Relaxed crystal structures

BaLa3S4 (P63/mmc), relaxed in r2SCAN+rVV10:
{"group": "P6_3/mmc", "cell": {"a": 4.194, "c": 28.05}, "sites": [["Ba", "2c", "1/3", "2/3", 0.25], ["La", "2a", 0, 0, 0], ["La", "4f", "1/3", "2/3", 0.6184], ["S", "4e", 0, 0, 0.1786], ["S", "4f", "1/3", "2/3", 0.0597]]}

BaYbS2 (R-3m), relaxed in r2SCAN+rVV10:
{"group": "R-3m", "cell": {"a": 4.158, "c": 21.067}, "sites": [["Ba", "3a", 0, 0, 0], ["Yb", "3b", 0, 0, 0.5], ["S", "6c", 0, 0, 0.238]]}

Ba4LaAsS4 (I4/m), relaxed in r2SCAN+rVV10:
{"group": "I4/m", "cell": {"a": 10.066, "c": 6.311}, "sites": [["La", "2a", 0, 0, 0], ["As", "2b", 0, 0, 0.5], ["Ba", "8h", 0.4009, 0.1985, 0], ["S", "8h", 0.283, 0.9057, 0]]}

Ba2Sr6YbS9 (P-31m), relaxed in r2SCAN+rVV10:
{"group": "P-31m", "cell": {"a": 7.425, "c": 10.468}, "sites": [["Yb", "1a", 0, 0, 0], ["Ba", "2c", "1/3", "2/3", 0], ["Sr", "6k", 0.6666, 0, 0.3355], ["S", "6k", 0.313, 0, 0.1691], ["S", "1b", 0, 0, 0.5], ["S", "2d", "1/3", "2/3", 0.5]]}

Ba2Sr6YbS9 (P-31m), relaxed in r2SCANh:
{"group": "P-31m", "cell": {"a": 7.461, "c": 10.534}, "sites": [["Yb", "1a", 0, 0, 0], ["Ba", "2c", "1/3", "2/3", 0], ["Sr", "6k", 0.6671, 0, 0.3357], ["S", "6k", 0.3154, 0, 0.1704], ["S", "1b", 0, 0, 0.5], ["S", "2d", "1/3", "2/3", 0.5]]}

Ba4AcAsS4 (I4/m), relaxed in r2SCAN+rVV10:
{"group": "I4/m", "cell": {"a": 10.133, "c": 6.381}, "sites": [["Ac", "2a", 0, 0, 0], ["As", "2b", 0, 0, 0.5], ["Ba", "8h", 0.4007, 0.1982, 0], ["S", "8h", 0.2887, 0.9037, 0]]}

Ba4Sr12LaAsS16 (I4/m), relaxed in r2SCAN+rVV10:
{"group": "I4/m", "cell": {"a": 17.844, "c": 6.127}, "sites": [["La", "2a", 0, 0, 0], ["As", "2b", 0, 0, 0.5], ["Ba", "8h", 0.2948, 0.8247, 0], ["Sr", "8h", 0.2354, 0.0575, 0], ["Sr", "8h", 0.6464, 0.4112, 0], ["Sr", "8h", 0.8829, 0.4732, 0], ["S", "8h", 0.1418, 0.9137, 0], ["S", "8h", 0.3837, 0.9758, 0], ["S", "8h", 0.7347, 0.5554, 0], ["S", "8h", 0.7974, 0.3269, 0]]}

BaAc2S4 (I-42d), relaxed in r2SCAN+rVV10:
{"group": "I-42d", "cell": {"a": 9.135, "c": 9.088}, "sites": [["Ba", "4a", 0, 0, 0], ["Ac", "8d", 0.3703, 0.25, 0.125], ["S", "16e", 0.8292, 0.0774, 0.6926]]}

Ba2Sr6LaAsS8 (P42/mnm), relaxed in r2SCAN+rVV10:
{"group": "P4_2/mnm", "cell": {"a": 13.011, "c": 6.121}, "sites": [["As", "2a", 0, 0, 0], ["La", "2b", 0, 0, 0.5], ["Ba", "4f", 0.1704, 0.1704, 0], ["Sr", "4g", 0.1671, 0.8329, 0], ["Sr", "8i", 0.1652, 0.4983, 0], ["S", "4f", 0.3408, 0.3408, 0], ["S", "4g", 0.3364, 0.6636, 0], ["S", "8i", 0.3387, 0.9939, 0]]}

Ba4Sr8Ca4LaAsS16 (I4/m), relaxed in r2SCAN+rVV10:
{"group": "I4/m", "cell": {"a": 17.613, "c": 6.075}, "sites": [["La", "2a", 0, 0, 0], ["As", "2b", 0, 0, 0.5], ["Ba", "8h", 0.2949, 0.824, 0], ["Sr", "8h", 0.2338, 0.0591, 0], ["Ca", "8h", 0.6439, 0.4143, 0], ["Sr", "8h", 0.8807, 0.4748, 0], ["S", "8h", 0.1427, 0.9145, 0], ["S", "8h", 0.3832, 0.9776, 0], ["S", "8h", 0.7278, 0.5555, 0], ["S", "8h", 0.7918, 0.3309, 0]]}

Ba4Sr12LaAsS16 (P-1), relaxed in r2SCAN+rVV10:
{"group": "P-1", "cell": {"a": 12.988, "b": 12.992, "c": 12.225, "alpha": 76.34, "beta": 103.58, "gamma": 93.27}, "sites": [["La", "1a", 0, 0, 0], ["La", "1b", 0, 0, 0.5], ["As", "2i", -0.0023, 0.0007, 0.2507], ["Ba", "2i", 0.1181, 0.4692, 0.912], ["Ba", "2i", 0.8227, 0.2943, 0.3823], ["Ba", "2i", 0.5284, 0.1191, 0.8522], ["Ba", "2i", 0.7601, 0.0584, 0.6753], ["Sr", "2i", 0.2376, 0.9428, 0.8234], ["Sr", "2i", 0.3539, 0.4119, 0.7345], ["Sr", "2i", 0.472, 0.8803, 0.6478], ["Sr", "2i", 0.5866, 0.3559, 0.5577], ["Sr", "2i", 0.7066, 0.8195, 0.4719], ["Sr", "2i", 0.9416, 0.7641, 0.2945], ["Sr", "2i", 0.0597, 0.2357, 0.206], ["Sr", "2i", 0.1778, 0.7048, 0.1184], ["Sr", "2i", 0.294, 0.1794, 0.0287], ["Sr", "2i", 0.4119, 0.6451, 0.9417], ["Sr", "2i", 0.6459, 0.5881, 0.7635], ["Sr", "2i", 0.8804, 0.5312, 0.5872], ["S", "2i", 0.0562, 0.2274, 0.9577], ["S", "2i", 0.1796, 0.7084, 0.8742], ["S", "2i", 0.2911, 0.1815, 0.7788], ["S", "2i", 0.4158, 0.6452, 0.692], ["S", "2i", 0.5205, 0.1204, 0.5937], ["S", "2i", 0.6463, 0.5877, 0.5133], ["S", "2i", 0.7666, 0.0513, 0.4234], ["S", "2i", 0.8839, 0.5341, 0.3434], ["S", "2i", 0.1224, 0.469, 0.1691], ["S", "2i", 0.2282, 0.9447, 0.0654], ["S", "2i", 0.358, 0.4106, 0.9853], ["S", "2i", 0.4717, 0.8765, 0.8926], ["S", "2i", 0.5894, 0.3579, 0.8073], ["S", "2i", 0.7031, 0.8163, 0.7233], ["S", "2i", 0.8215, 0.3019, 0.6362], ["S", "2i", 0.9381, 0.7699, 0.5428]]}

Ba4Sr12LaSbS16 (P-1), relaxed in r2SCAN+rVV10:
{"group": "P-1", "cell": {"a": 13.042, "b": 13.041, "c": 12.29, "alpha": 76.36, "beta": 103.66, "gamma": 93.19}, "sites": [["Sr", "1a", 0, 0, 0], ["Sr", "1b", 0, 0, 0.5], ["S", "2i", 0.9946, 0.0023, 0.2496], ["Ba", "2i", 0.1177, 0.4684, 0.9128], ["Ba", "2i", 0.825, 0.2959, 0.3813], ["Ba", "2i", 0.5279, 0.1174, 0.8534], ["Ba", "2i", 0.7674, 0.0555, 0.6782], ["Sr", "2i", 0.235, 0.9414, 0.8241], ["Sr", "2i", 0.3541, 0.4099, 0.7439], ["Sr", "2i", 0.4727, 0.8801, 0.6492], ["La", "2i", 0.5924, 0.3479, 0.5612], ["Sr", "2i", 0.7094, 0.8294, 0.4695], ["Sr", "2i", 0.9393, 0.7679, 0.2931], ["Sr", "2i", 0.0597, 0.2345, 0.2067], ["Sr", "2i", 0.1742, 0.7057, 0.1162], ["Sr", "2i", 0.2925, 0.1762, 0.0291], ["Sr", "2i", 0.41, 0.6473, 0.9407], ["Sr", "2i", 0.647, 0.5887, 0.7721], ["Sr", "2i", 0.8892, 0.5311, 0.59], ["S", "2i", 0.0577, 0.2291, 0.9578], ["S", "2i", 0.1771, 0.7099, 0.8729], ["S", "2i", 0.2888, 0.1754, 0.7826], ["S", "2i", 0.4142, 0.6482, 0.6898], ["S", "2i", 0.5269, 0.1189, 0.5955], ["Sb", "2i", 0.6433, 0.587, 0.5128], ["S", "2i", 0.7628, 0.0568, 0.4208], ["S", "2i", 0.8837, 0.5375, 0.3402], ["S", "2i", 0.1199, 0.4681, 0.1667], ["S", "2i", 0.2309, 0.9425, 0.0671], ["S", "2i", 0.3603, 0.4108, 0.9864], ["S", "2i", 0.4705, 0.876, 0.8926], ["S", "2i", 0.5933, 0.3543, 0.8081], ["S", "2i", 0.706, 0.8195, 0.7255], ["S", "2i", 0.8242, 0.2972, 0.638], ["S", "2i", 0.939, 0.7699, 0.5428]]}

Ba4Sr12LaAsS16 (I4/mmm), no spin, relaxed in r2SCAN+rVV10:
{"group": "I4/mmm", "cell": {"a": 4.335, "c": 104.036}, "sites": [["La", "2a", 0, 0, 0], ["As", "2b", 0, 0, 0.5], ["Sr", "4e", 0, 0, 0.4705], ["S", "4e", 0, 0, 0.0292], ["Sr", "4e", 0, 0, 0.0582], ["S", "4e", 0, 0, 0.442], ["Ba", "4e", 0, 0, 0.4118], ["S", "4e", 0, 0, 0.0881], ["Sr", "4e", 0, 0, 0.118], ["S", "4e", 0, 0, 0.3817], ["Sr", "4e", 0, 0, 0.3531], ["S", "4e", 0, 0, 0.1469], ["Sr", "4e", 0, 0, 0.1757], ["S", "4e", 0, 0, 0.3245], ["Ba", "4e", 0, 0, 0.2943], ["S", "4e", 0, 0, 0.2056], ["Sr", "4e", 0, 0, 0.2355], ["S", "4e", 0, 0, 0.2641]]}
